Relaxed structures from a DFT study of a Si dangling bond (backed by three Si, a model of the Pb1 centre) near the interface of SiO2 on Si(001)

They can include metastable forms and reference structures, such as a clean host or a free molecule. Learned potentials proposed many of the starting structures, and made any amorphous part.

A reaction's end (H9NO86Si166), relaxed in r2SCAN:
262
Lattice="12.1738 0 0 0 12.1738 0 -0.3008 0.1299 29.8115" pbc="T T T"
O 5.984 6.102 0.113
O 1.054 8.342 0.063
Si 9.407 11.286 0.119
O 3.837 1.362 0.229
Si 2.658 9.019 0.414
O 10.423 10.1 0.484
Si 2.272 0.92 0.563
Si 11.818 7.713 0.625
Si 5.294 1.939 0.73
Si 11.92 3.924 0.746
Si 4.487 5.583 0.65
Si 7.478 6.63 0.687
H 4.248 9.556 0.721
Si 7.18 10.619 0.765
Si 9.573 3.296 0.912
O 9.907 0.33 1.034
Si 2.307 10.98 1.704
Si 3.493 7.34 1.852
Si 10.932 9.434 1.928
Si 6.116 0.121 2.005
Si 1.127 2.445 1.961
Si 12.102 5.889 1.99
Si 7.207 8.585 1.976
Si 4.819 3.759 2.082
Si 8.416 4.973 2.054
Si 9.684 1.417 2.248
Si 0.505 10.447 3.182
Si 4.15 11.569 3.172
Si 2.922 3.152 3.337
Si 1.761 6.624 3.283
Si 5.307 8.003 3.257
Si 9.064 9.106 3.344
Si 6.643 4.295 3.426
Si 10.255 5.567 3.396
Si 7.835 0.711 3.479
Si 11.601 1.798 3.476
Si 1.123 8.557 4.544
Si 3.546 1.231 4.587
Si 4.751 9.809 4.64
Si 10.881 3.694 4.711
Si 5.993 6.189 4.664
Si 8.452 10.966 4.695
Si 7.208 2.503 4.818
Si 2.36 4.919 4.753
Si 9.656 7.351 4.776
Si 12.122 12.12 4.752
Si 1.779 0.619 6.041
Si 5.332 1.845 6.042
Si 11.529 7.981 6.03
Si 2.926 9.162 5.981
Si 6.593 10.375 6.024
Si 9.072 3.088 6.101
Si 0.521 4.308 6.075
Si 4.202 5.534 6.059
Si 7.804 6.744 6.076
Si 10.263 11.57 6.076
Si 9.666 1.241 7.421
Si 1.139 2.459 7.394
Si 4.778 3.685 7.403
Si 8.432 4.916 7.434
Si -0.073 6.146 7.407
Si 3.566 7.363 7.391
Si 7.206 8.568 7.424
Si 10.882 9.761 7.435
Si 2.359 10.97 7.394
Si 5.987 12.201 7.394
Si 7.82 0.646 8.752
Si 11.492 1.862 8.766
Si 2.956 3.084 8.758
Si 6.602 4.28 8.776
Si 10.273 5.532 8.767
Si 1.754 6.733 8.762
Si 5.388 7.946 8.78
Si 9.043 9.151 8.787
Si 0.533 10.399 8.773
Si 4.172 11.578 8.761
Si -0.076 0.056 10.134
Si 3.561 1.25 10.106
Si 7.231 2.466 10.131
Si 10.897 3.7 10.123
Si 2.372 4.906 10.127
Si 5.986 6.102 10.147
Si 1.123 8.554 10.108
Si 4.785 9.771 10.131
Si 8.435 11.003 10.115
Si 9.636 7.313 10.152
Si 1.746 0.664 11.496
Si 5.39 1.849 11.46
Si 9.062 3.108 11.482
Si 0.567 4.282 11.487
Si 4.169 5.502 11.534
Si 7.814 6.685 11.523
Si 11.479 7.931 11.473
Si 2.948 9.142 11.457
Si 6.61 10.4 11.476
Si 10.258 11.629 11.471
Si 9.68 1.301 12.835
Si -0.034 6.106 12.825
Si 7.187 8.554 12.805
Si 10.83 9.77 12.784
Si 2.332 10.964 12.783
Si 5.995 12.227 12.842
Si 1.185 2.487 12.904
Si 4.806 3.642 12.86
Si 8.445 4.87 12.932
Si 3.53 7.353 12.87
Si 8.99 9.201 14.136
Si 0.499 10.327 14.104
Si 4.141 11.553 14.145
Si 7.83 0.75 14.173
Si 11.495 1.905 14.225
Si 10.356 5.514 14.201
Si 5.372 7.983 14.181
Si 3.05 3.014 14.296
Si 6.577 4.229 14.289
Si 1.735 6.7 14.266
Si -0.1 12.156 15.432
Si 5.975 6.166 15.501
Si 9.723 7.404 15.451
Si 8.37 11.07 15.453
Si 3.59 1.104 15.637
Si 2.505 4.891 15.612
Si 1.049 8.55 15.576
Si 4.774 9.785 15.57
Si 10.922 3.713 15.652
Si 7.152 2.397 15.756
Si 7.943 6.592 16.66
Si 10.28 11.444 16.739
Si 1.776 0.107 16.818
Si 2.828 9.357 16.837
Si 6.442 10.931 16.794
Si 8.888 3.556 16.902
Si 0.683 4.326 16.937
Si 11.249 8.469 16.906
Si 5.542 1.054 17
Si 4.305 5.572 17.027
O 8.291 5.068 17.15
O 10.73 9.964 17.279
O 2.322 10.827 17.343
O 0.403 5.791 17.596
H 4.797 4.352 17.736
H 10.036 0.16 17.906
O 7.845 7.629 17.916
O 1.263 0.775 18.212
O 1.038 3.365 18.213
O 3.061 8.425 18.182
O 6.889 10.166 18.194
O 9.225 3.106 18.445
O 11.35 7.85 18.417
Si 4.14 7.301 18.661
Si 11.719 6.347 18.845
Si 7.026 8.677 18.822
O 10.381 5.468 18.991
O 5.532 8.079 18.969
Si 1.588 2.103 19.056
Si 4.615 1.363 19.192
O 3.2 2.201 19.242
Si 9.678 4.153 19.606
O 4.346 12.034 19.791
O 3.723 6.711 20.141
O 5.63 2.159 20.178
O 0.437 6.318 20.172
O 7.827 8.796 20.216
O 0.797 1.977 20.464
O 10.773 3.415 20.5
O 8.422 4.654 20.463
H 2.165 10.975 20.564
O 6.084 5.723 20.811
Si 3.483 11.395 21.032
O 10.59 0.857 21.106
O 8.007 1.47 21.056
H 2.421 7.9 21.125
O 8.719 11.136 21.092
Si 11.535 2.182 21.177
Si 4.718 6.366 21.396
Si 6.561 2.035 21.493
Si 7.281 4.928 21.546
Si 8.146 9.688 21.526
Si 9.11 0.429 21.62
Si 0.561 6.865 21.682
O 4.255 10.129 21.679
O 1.759 7.939 21.824
O 6.743 3.513 22.126
O 11.355 7.581 22.102
O 3.337 0.367 22.172
O 5.085 7.718 22.187
O 4.014 5.268 22.344
O 6.766 9.816 22.348
O 9.251 9.029 22.481
O 5.861 1.072 22.604
O 0.784 5.551 22.604
Si 5.267 9.271 22.586
O 11.744 2.603 22.722
O 7.779 5.831 22.799
O 3.903 2.703 23.124
O 9.02 0.503 23.239
Si 4.334 1.153 23.166
O 9.999 4.596 23.21
Si 10.417 8.225 23.23
Si 3.895 4.237 23.584
Si 10.983 3.482 23.846
Si 8.971 5.654 23.881
O 9.725 7.059 24.129
Si 1.067 5.231 24.157
O 11.298 9.162 24.223
O 5 9.427 24.186
O 2.484 4.499 24.319
O 11.271 0.25 24.477
O 4.242 0.486 24.644
Si 9.812 0.926 24.572
O 10.032 2.517 24.726
O -0.07 4.226 24.739
O 5.075 4.484 24.674
O 1.678 12.05 24.917
O 1.027 6.618 24.959
O 4.865 7.025 25.099
O 8.435 5.095 25.291
Si 5.455 8.49 25.428
O 7.081 8.508 25.605
Si 0.218 12.189 25.603
Si 3.077 0.122 25.706
Si 4.992 5.6 25.848
Si 11.212 9.395 25.832
O 9.014 0.437 25.871
O 9.617 9.45 26.113
O 2.29 8.482 26.226
O -0.215 10.77 26.293
Si 1.126 7.361 26.386
O 0.323 1.337 26.574
O 11.9 8.154 26.628
Si 8.107 9.256 26.62
O 3.33 10.981 26.602
O 2.92 1.374 26.732
O 6.322 5.739 26.745
Si 7.789 5.066 26.765
O 3.731 5.242 26.766
O 4.797 8.948 26.849
O 7.465 10.736 26.868
Si 3.249 9.443 27.101
O 7.483 3.543 27.209
Si 8.284 12.101 27.191
Si 1.577 1.937 27.464
O 1.438 6.226 27.517
O 1.788 3.558 27.607
O 7.251 1.017 27.783
Si 2.512 5.021 27.795
O 8.761 5.873 27.786
O 8.17 8.462 28.027
Si 7.289 2.51 28.429
O 9.346 11.765 28.362
H 5.945 9.795 28.489
O 2.784 9.337 28.616
H 5.496 11.358 28.645
Si 8.782 7.158 28.817
O 1.295 1.229 28.894
H -0.155 4.282 29.145
N 5.699 10.51 29.173
O 5.892 2.603 29.256
O 3.172 5.188 29.267
O 10.309 7.455 29.325
O 8.564 2.769 29.376
H 4.792 10.162 29.697

A reaction's end (H9NO86Si166), relaxed in r2SCAN:
262
Lattice="12.1738 0 0 0 12.1738 0 -0.3008 0.1299 29.8115" pbc="T T T"
O 0.989 8.324 0.003
O 5.991 6.062 0.104
Si 9.414 11.237 0.138
O 3.62 1.611 0.371
Si 2.479 8.949 0.421
Si 5.29 1.717 0.451
O 10.505 10.117 0.517
Si 2.137 0.96 0.593
Si 11.75 7.68 0.649
Si 4.517 5.49 0.652
Si 7.48 6.59 0.678
Si 7.194 10.505 0.709
Si 11.932 3.925 0.775
Si 9.604 3.309 0.921
O 9.886 0.337 0.998
Si 2.321 10.986 1.698
Si 3.55 7.311 1.817
Si 6.127 0.053 1.922
Si 1.069 2.445 2.03
Si 4.901 3.59 1.963
Si 12.124 5.883 2.008
Si 7.251 8.533 1.98
Si 10.949 9.424 1.961
Si 8.428 4.958 2.058
Si 9.656 1.403 2.224
Si 0.54 10.407 3.203
Si 4.186 11.551 3.15
Si 2.98 3.127 3.273
Si 1.797 6.641 3.271
Si 5.34 7.989 3.253
Si 7.802 0.689 3.434
Si 6.627 4.259 3.384
Si 10.263 5.558 3.403
Si 9.076 9.078 3.362
Si 11.548 1.781 3.499
Si 3.56 1.219 4.559
Si 6.002 6.15 4.64
Si 1.15 8.537 4.569
Si 4.765 9.792 4.631
Si 10.873 3.686 4.725
Si 2.397 4.889 4.703
Si 8.452 10.96 4.672
Si -0.041 12.105 4.748
Si 7.212 2.485 4.789
Si 9.676 7.333 4.792
Si 1.798 0.607 6.024
Si 5.343 1.826 6.024
Si 0.548 4.298 6.044
Si 4.212 5.516 6.043
Si 11.546 7.961 6.043
Si 2.952 9.149 5.99
Si 6.605 10.361 6.015
Si 9.062 3.071 6.097
Si 7.806 6.722 6.063
Si 10.267 11.547 6.062
Si 9.676 1.224 7.409
Si 1.156 2.45 7.375
Si 4.786 3.667 7.388
Si 8.432 4.899 7.43
Si -0.051 6.121 7.402
Si 3.581 7.341 7.387
Si 7.213 8.55 7.412
Si 10.888 9.748 7.433
Si 2.37 10.962 7.389
Si 5.996 12.188 7.383
Si 7.83 0.631 8.742
Si 11.505 1.853 8.749
Si 2.967 3.073 8.749
Si 6.604 4.266 8.771
Si 10.283 5.514 8.755
Si 1.768 6.719 8.76
Si 5.399 7.931 8.776
Si 9.049 9.134 8.78
Si 0.542 10.391 8.766
Si 4.183 11.568 8.756
Si -0.066 0.049 10.125
Si 3.57 1.241 10.1
Si 7.239 2.452 10.123
Si 10.905 3.686 10.114
Si 2.383 4.893 10.123
Si 5.993 6.088 10.144
Si 9.646 7.296 10.142
Si 1.132 8.544 10.101
Si 4.793 9.759 10.124
Si 8.441 10.989 10.108
Si 1.754 0.657 11.49
Si 5.398 1.841 11.456
Si 9.069 3.098 11.474
Si 0.575 4.273 11.481
Si 4.177 5.491 11.533
Si 7.823 6.672 11.517
Si 11.486 7.922 11.465
Si 2.956 9.133 11.453
Si 6.616 10.39 11.471
Si 10.265 11.621 11.462
Si 9.685 1.292 12.829
Si -0.027 6.098 12.819
Si 7.194 8.543 12.798
Si 10.836 9.762 12.776
Si 2.339 10.957 12.778
Si 6.001 12.218 12.837
Si 1.193 2.479 12.9
Si 4.814 3.633 12.86
Si 8.452 4.859 12.928
Si 3.537 7.344 12.866
Si 8.995 9.193 14.131
Si 0.504 10.321 14.097
Si 4.146 11.549 14.144
Si 7.834 0.743 14.169
Si 11.502 1.898 14.218
Si 10.361 5.51 14.196
Si 5.379 7.975 14.179
Si 3.057 3.008 14.296
Si 6.584 4.222 14.29
Si 1.741 6.694 14.262
Si 8.373 11.063 15.447
Si -0.096 12.15 15.426
Si 5.982 6.16 15.505
Si 9.725 7.399 15.45
Si 3.595 1.099 15.64
Si 10.93 3.708 15.642
Si 2.51 4.887 15.613
Si 1.053 8.545 15.569
Si 4.779 9.78 15.565
Si 7.156 2.388 15.757
Si 7.949 6.585 16.667
Si 10.284 11.439 16.732
Si 1.777 0.103 16.816
Si 2.831 9.356 16.829
Si 6.447 10.925 16.791
Si 8.898 3.548 16.892
Si 0.686 4.321 16.935
Si 11.255 8.464 16.9
Si 5.545 1.048 17.012
Si 4.309 5.57 17.03
O 8.3 5.058 17.148
O 10.736 9.959 17.273
O 2.326 10.824 17.339
O 0.405 5.782 17.602
H 4.798 4.35 17.743
H 10.04 0.155 17.899
O 7.848 7.614 17.933
O 1.259 0.766 18.213
O 1.039 3.356 18.209
O 3.064 8.426 18.175
O 6.897 10.158 18.188
O 9.249 3.095 18.43
O 11.354 7.847 18.412
Si 4.141 7.304 18.661
Si 11.72 6.345 18.847
Si 7.029 8.673 18.827
O 10.379 5.47 18.996
O 5.533 8.081 18.975
Si 1.582 2.094 19.056
Si 4.611 1.355 19.211
O 3.193 2.187 19.251
Si 9.672 4.15 19.595
O 4.345 12.028 19.819
O 3.707 6.729 20.143
O 5.612 2.157 20.208
O 0.433 6.325 20.178
O 7.826 8.811 20.224
O 8.389 4.638 20.419
O 0.784 1.978 20.463
O 10.757 3.423 20.511
H 2.146 11.008 20.587
O 6.056 5.728 20.787
O 10.582 0.879 21.15
O 7.997 1.5 21.081
H 2.428 7.945 21.09
O 8.688 11.167 21.103
Si 3.473 11.395 21.056
Si 11.534 2.202 21.192
Si 4.698 6.367 21.395
Si 6.549 2.056 21.521
Si 7.266 4.943 21.512
Si 8.121 9.714 21.533
Si 9.095 0.452 21.642
Si 0.552 6.945 21.661
O 4.219 10.109 21.695
O 1.751 8.019 21.772
O 11.344 7.686 22.036
O 6.727 3.544 22.133
O 3.348 0.357 22.21
O 5.067 7.706 22.211
O 3.994 5.256 22.331
O 6.733 9.824 22.344
O 9.223 9.078 22.508
O 5.862 1.098 22.649
O 0.758 5.678 22.648
Si 5.242 9.264 22.602
O 11.777 2.659 22.726
O 7.787 5.88 22.728
Si 4.332 1.154 23.205
O 3.885 2.698 23.168
O 9.965 4.588 23.183
Si 10.413 8.266 23.205
O 8.999 0.522 23.262
Si 3.863 4.245 23.586
Si 10.985 3.522 23.843
Si 8.96 5.685 23.826
O 9.757 7.062 24.075
Si 1.057 5.308 24.182
O 11.3 9.166 24.226
O 4.982 9.432 24.204
O 2.44 4.505 24.294
O 11.297 0.25 24.414
Si 9.844 0.937 24.565
O 4.23 0.477 24.688
O 10.068 2.528 24.726
O -0.112 4.327 24.743
O 5.031 4.514 24.683
O 1.672 12.009 24.924
O 1.119 6.669 25.034
O 8.374 5.17 25.228
O 4.815 7.054 25.152
Si 5.434 8.512 25.465
O 7.058 8.516 25.634
Si 0.197 12.168 25.578
Si 3.05 12.267 25.727
Si 11.173 9.387 25.834
O 9.124 0.422 25.894
Si 4.941 5.614 25.871
O 9.58 9.442 26.093
O -0.254 10.768 26.287
O 0.292 1.327 26.538
Si 1.097 7.364 26.49
O 2.252 8.499 26.521
O 11.853 8.146 26.643
Si 8.073 9.287 26.644
Si 7.774 5.11 26.717
O 3.282 10.991 26.687
O 2.875 1.358 26.756
O 3.658 5.251 26.764
O 6.276 5.716 26.764
O 7.468 10.787 26.845
O 4.81 8.989 26.888
O 7.567 3.569 27.133
Si 8.358 12.097 27.198
Si 3.305 9.471 27.253
Si 1.507 1.924 27.47
O 1.746 3.536 27.612
O 1.36 6.19 27.593
O 8.749 5.931 27.721
O 7.387 1.077 27.771
Si 2.468 5.001 27.821
H 4.283 0.916 28.04
O 8.182 8.507 28.052
H 5.726 0.195 28.349
Si 7.389 2.585 28.392
O 9.381 11.69 28.374
N 4.848 0.48 28.769
Si 8.749 7.17 28.801
O 3.02 9.442 28.848
O 1.206 1.2 28.888
H 4.349 11.818 29.059
O 5.996 2.719 29.21
H -0.127 4.256 29.175
O 8.671 2.862 29.32
O 3.161 5.155 29.273
O 10.278 7.44 29.336
H 6.144 10.345 29.266

A reaction's end (H9NO86Si166), relaxed in r2SCAN:
262
Lattice="12.1738 0 0 0 12.1738 0 -0.3008 0.1299 29.8115" pbc="T T T"
O 0.933 8.322 0.024
Si 9.364 11.265 0.141
O 3.846 1.362 0.235
O 6.038 5.897 0.163
Si 2.434 8.946 0.381
Si 2.284 0.92 0.547
O 10.424 10.094 0.484
Si 11.926 3.909 0.741
Si 4.498 5.506 0.659
Si 7.48 6.586 0.702
Si 11.699 7.676 0.654
Si 7.083 10.645 0.663
Si 5.309 1.917 0.751
Si 9.581 3.282 0.9
O 9.931 0.312 1.035
Si 2.335 10.975 1.679
Si 3.531 7.337 1.794
Si 7.189 8.605 1.905
Si 10.901 9.442 1.936
Si 6.139 0.112 2.028
Si 1.132 2.431 1.958
Si 12.104 5.867 1.995
Si 4.816 3.722 2.115
Si 8.446 4.956 2.063
Si 9.689 1.402 2.235
Si 1.781 6.645 3.249
Si 5.326 8.014 3.231
Si 0.523 10.419 3.167
Si 4.172 11.562 3.174
Si 2.917 3.13 3.348
Si 9.023 9.108 3.324
Si 6.656 4.29 3.426
Si 10.266 5.552 3.415
Si 7.847 0.717 3.488
Si 11.601 1.792 3.469
Si 1.135 8.55 4.543
Si 3.544 1.214 4.592
Si 5.997 6.19 4.645
Si 4.755 9.799 4.639
Si 10.892 3.682 4.721
Si 2.369 4.928 4.731
Si 8.452 10.965 4.692
Si -0.038 12.109 4.733
Si 7.221 2.505 4.824
Si 9.651 7.358 4.758
Si 1.78 0.609 6.043
Si 5.339 1.838 6.037
Si 4.209 5.534 6.046
Si 11.526 7.978 6.019
Si 2.934 9.155 5.983
Si 6.598 10.372 6.023
Si 9.08 3.087 6.109
Si 0.533 4.315 6.067
Si 7.805 6.745 6.065
Si 10.274 11.558 6.063
Si 9.677 1.231 7.414
Si 1.149 2.46 7.386
Si 4.781 3.683 7.393
Si 8.436 4.919 7.43
Si -0.071 6.146 7.401
Si 3.571 7.356 7.39
Si 7.21 8.565 7.42
Si 10.89 9.757 7.431
Si 2.362 10.963 7.397
Si 5.99 12.197 7.393
Si 7.828 0.64 8.746
Si 11.499 1.863 8.759
Si 2.963 3.083 8.754
Si 6.605 4.279 8.769
Si 10.276 5.534 8.765
Si 1.756 6.732 8.759
Si 5.393 7.943 8.778
Si 9.049 9.149 8.782
Si 0.537 10.394 8.774
Si 4.176 11.575 8.761
Si -0.07 0.056 10.13
Si 3.566 1.248 10.104
Si 7.237 2.463 10.123
Si 10.9 3.699 10.118
Si 2.374 4.904 10.123
Si 5.989 6.098 10.144
Si 1.128 8.551 10.109
Si 4.789 9.768 10.13
Si 8.44 11 10.113
Si 9.641 7.313 10.151
Si 1.75 0.664 11.495
Si 5.396 1.848 11.456
Si 9.065 3.107 11.477
Si 0.57 4.281 11.484
Si 4.171 5.5 11.531
Si 7.817 6.684 11.521
Si 11.483 7.931 11.474
Si 2.952 9.141 11.457
Si 6.615 10.398 11.474
Si 10.263 11.629 11.468
Si 9.683 1.301 12.832
Si -0.031 6.105 12.824
Si 7.191 8.552 12.803
Si 10.835 9.772 12.783
Si 2.335 10.964 12.783
Si 5.999 12.226 12.839
Si 1.188 2.487 12.903
Si 4.809 3.641 12.858
Si 8.448 4.869 12.929
Si 3.534 7.351 12.869
Si 8.993 9.201 14.135
Si 0.502 10.329 14.105
Si 4.144 11.555 14.144
Si 7.833 0.749 14.172
Si 11.498 1.906 14.224
Si 10.358 5.514 14.199
Si 5.375 7.983 14.18
Si 3.053 3.014 14.297
Si 6.58 4.228 14.288
Si 1.738 6.7 14.266
Si 9.725 7.404 15.45
Si -0.098 12.158 15.434
Si 5.978 6.165 15.501
Si 8.371 11.069 15.452
Si 3.593 1.105 15.639
Si 2.508 4.892 15.614
Si 1.052 8.549 15.575
Si 4.777 9.786 15.567
Si 10.926 3.714 15.65
Si 7.154 2.396 15.756
Si 7.945 6.59 16.66
Si 10.282 11.444 16.738
Si 1.778 0.11 16.821
Si 2.831 9.36 16.835
Si 6.443 10.931 16.795
Si 8.892 3.555 16.9
Si 0.685 4.328 16.939
Si 11.252 8.467 16.906
Si 5.543 1.056 17.006
Si 4.308 5.575 17.029
O 8.294 5.066 17.148
O 10.734 9.963 17.276
O 2.324 10.828 17.341
O 0.405 5.79 17.603
H 4.799 4.354 17.737
H 10.037 0.158 17.907
O 7.845 7.627 17.916
O 1.268 0.775 18.218
O 1.039 3.363 18.212
O 3.068 8.43 18.18
O 6.887 10.163 18.193
O 9.233 3.102 18.44
O 11.349 7.848 18.416
Si 4.142 7.303 18.663
Si 11.716 6.346 18.85
Si 7.029 8.676 18.825
O 10.378 5.467 18.992
O 5.537 8.076 18.98
Si 1.589 2.105 19.061
Si 4.613 1.361 19.202
O 3.201 2.206 19.248
Si 9.674 4.15 19.605
O 4.332 12.032 19.792
O 3.71 6.712 20.138
O 5.628 2.146 20.195
O 0.428 6.32 20.182
O 7.843 8.803 20.212
O 8.406 4.646 20.447
O 0.796 1.986 20.469
O 10.766 3.418 20.507
H 2.133 11.017 20.569
O 6.064 5.709 20.799
Si 3.465 11.395 21.032
O 10.597 0.869 21.137
O 8.009 1.47 21.069
H 2.398 7.956 21.117
O 8.728 11.141 21.113
Si 11.54 2.196 21.192
Si 4.702 6.353 21.391
Si 6.562 2.03 21.51
Si 7.269 4.925 21.534
Si 8.131 9.697 21.529
Si 9.115 0.436 21.642
O 4.211 10.095 21.644
Si 0.539 6.91 21.678
O 1.723 8 21.802
O 6.74 3.513 22.131
O 11.317 7.616 22.069
O 3.355 0.349 22.193
O 5.073 7.702 22.188
O 3.994 5.248 22.33
O 6.727 9.832 22.307
O 9.203 9.032 22.518
O 5.872 1.067 22.628
O 0.77 5.629 22.64
Si 5.239 9.265 22.561
O 11.766 2.641 22.731
O 7.769 5.843 22.773
Si 4.345 1.135 23.193
O 3.911 2.686 23.155
O 9.967 4.58 23.206
Si 10.391 8.225 23.229
O 9.019 0.517 23.26
Si 3.876 4.229 23.581
Si 10.984 3.503 23.855
Si 8.946 5.649 23.869
O 9.724 7.04 24.12
Si 1.066 5.27 24.179
O 11.292 9.142 24.223
O 4.973 9.442 24.157
O 2.455 4.478 24.297
O 11.293 0.247 24.454
Si 9.836 0.927 24.584
O 4.247 0.458 24.669
O 10.063 2.518 24.742
O -0.099 4.291 24.749
O 5.046 4.515 24.673
O 1.686 12.024 24.935
O 1.11 6.636 25.022
O 4.794 7.06 25.11
O 8.378 5.097 25.269
Si 5.417 8.519 25.415
O 7.044 8.505 25.589
Si 0.216 12.168 25.599
Si 3.074 0.128 25.734
Si 4.943 5.631 25.844
Si 11.186 9.376 25.831
O 9.075 0.43 25.895
O 9.591 9.413 26.096
O -0.24 10.754 26.287
O 2.252 8.527 26.398
Si 1.117 7.372 26.455
O 0.313 1.318 26.572
O 11.867 8.135 26.638
Si 8.073 9.259 26.601
O 2.91 1.421 26.706
Si 7.737 5.085 26.746
O 6.276 5.775 26.736
O 3.276 11.032 26.708
O 3.68 5.261 26.759
O 4.778 9.014 26.824
O 7.465 10.752 26.793
O 7.426 3.575 27.214
Si 3.267 9.494 27.201
Si 8.282 12.097 27.186
Si 1.561 1.942 27.451
O 1.745 3.565 27.602
O 1.41 6.234 27.592
O 7.272 1.052 27.732
O 8.727 5.89 27.749
Si 2.486 5.015 27.81
O 8.136 8.473 28.015
H 5.851 10.219 28.344
Si 7.289 2.517 28.419
O 9.309 11.736 28.378
Si 8.717 7.157 28.794
O 2.879 9.377 28.764
H 5.357 11.697 28.848
O 1.304 1.227 28.884
H 5.28 7.971 29.042
H -0.145 4.283 29.145
N 5.662 10.784 29.159
O 5.91 2.576 29.282
O 8.577 2.79 29.35
O 3.18 5.134 29.272
O 10.242 7.434 29.331
H 5.086 8.589 29.4
